Relaxed crystal structures

ScHf5C6 (P4/mmm), relaxed in r2SCAN:
{"group": "P4/mmm", "cell": {"a": 3.282, "c": 13.942}, "sites": [["Sc", "1a", 0, 0, 0], ["C", "1c", 0.5, 0.5, 0], ["Hf", "2h", 0.5, 0.5, 0.1648], ["C", "2g", 0, 0, 0.1688], ["Hf", "2g", 0, 0, 0.3328], ["C", "2h", 0.5, 0.5, 0.334], ["Hf", "1d", 0.5, 0.5, 0.5], ["C", "1b", 0, 0, 0.5]]}

Sc2Hf4C7 (I4/mmm), relaxed in r2SCAN:
{"group": "I4/mmm", "cell": {"a": 3.297, "c": 28.914}, "sites": [["C", "2a", 0, 0, 0], ["C", "4e", 0, 0, 0.0473], ["Hf", "4e", 0, 0, 0.1312], ["C", "4e", 0, 0, 0.2095], ["Hf", "4e", 0, 0, 0.2895], ["C", "4e", 0, 0, 0.3707], ["Sc", "4e", 0, 0, 0.4453]]}

Hf5VC6 (C2/m), relaxed in r2SCAN:
{"group": "C2/m", "cell": {"a": 5.592, "b": 9.687, "c": 5.593, "beta": 109.46}, "sites": [["Hf", "2a", 0, 0, 0], ["Hf", "4g", 0, 0.3338, 0], ["Hf", "4h", 0, 0.1665, 0.5], ["V", "2d", 0, 0.5, 0.5], ["C", "4i", 0.2568, 0, 0.745], ["C", "8j", 0.2433, 0.3376, 0.7432]]}

Hf2Be2C3 (R-3m), relaxed in r2SCAN:
{"group": "R-3m", "cell": {"a": 3.219, "c": 23.751}, "sites": [["C", "3a", 0, 0, 0], ["Hf", "6c", 0, 0, 0.3903], ["C", "6c", 0, 0, 0.218], ["Be", "6c", 0, 0, 0.1399]]}

Hf3Be4C5 (R-3m), relaxed in r2SCAN:
{"group": "R-3m", "cell": {"a": 3.206, "c": 39.344}, "sites": [["Hf", "3a", 0, 0, 0], ["Hf", "6c", 0, 0, 0.2645], ["C", "6c", 0, 0, 0.3679], ["C", "6c", 0, 0, 0.1044], ["C", "3b", 0, 0, 0.5], ["Be", "6c", 0, 0, 0.4526], ["Be", "6c", 0, 0, 0.1509]]}

Hf3Be3C5 (R3m), relaxed in r2SCAN:
{"group": "R3m", "cell": {"a": 3.209, "c": 39.046}, "sites": [["Hf", "3a", 0, 0, 0], ["Hf", "3a", 0, 0, 0.2634], ["Hf", "3a", 0, 0, 0.7366], ["C", "3a", 0, 0, 0.3691], ["C", "3a", 0, 0, 0.6333], ["C", "3a", 0, 0, 0.1058], ["C", "3a", 0, 0, 0.8979], ["C", "3a", 0, 0, 0.4999], ["Be", "3a", 0, 0, 0.4553], ["Be", "3a", 0, 0, 0.5446], ["Be", "3a", 0, 0, 0.1552]]}

Hf6BC5 (C2/m), relaxed in r2SCAN:
{"group": "C2/m", "cell": {"a": 5.718, "b": 9.903, "c": 5.712, "beta": 109.56}, "sites": [["C", "2a", 0, 0, 0], ["C", "4g", 0, 0.332, 0], ["C", "4h", 0, 0.1664, 0.5], ["B", "2d", 0, 0.5, 0.5], ["Hf", "4i", 0.245, 0, 0.7538], ["Hf", "8j", 0.2537, 0.3302, 0.7516]]}

ScHf4C6 (I4/mmm), relaxed in r2SCAN:
{"group": "I4/mmm", "cell": {"a": 3.282, "c": 25.31}, "sites": [["Sc", "2a", 0, 0, 0], ["C", "4e", 0, 0, 0.4745], ["Hf", "4e", 0, 0, 0.3876], ["C", "4e", 0, 0, 0.1122], ["Hf", "4e", 0, 0, 0.204], ["C", "4e", 0, 0, 0.2953]]}
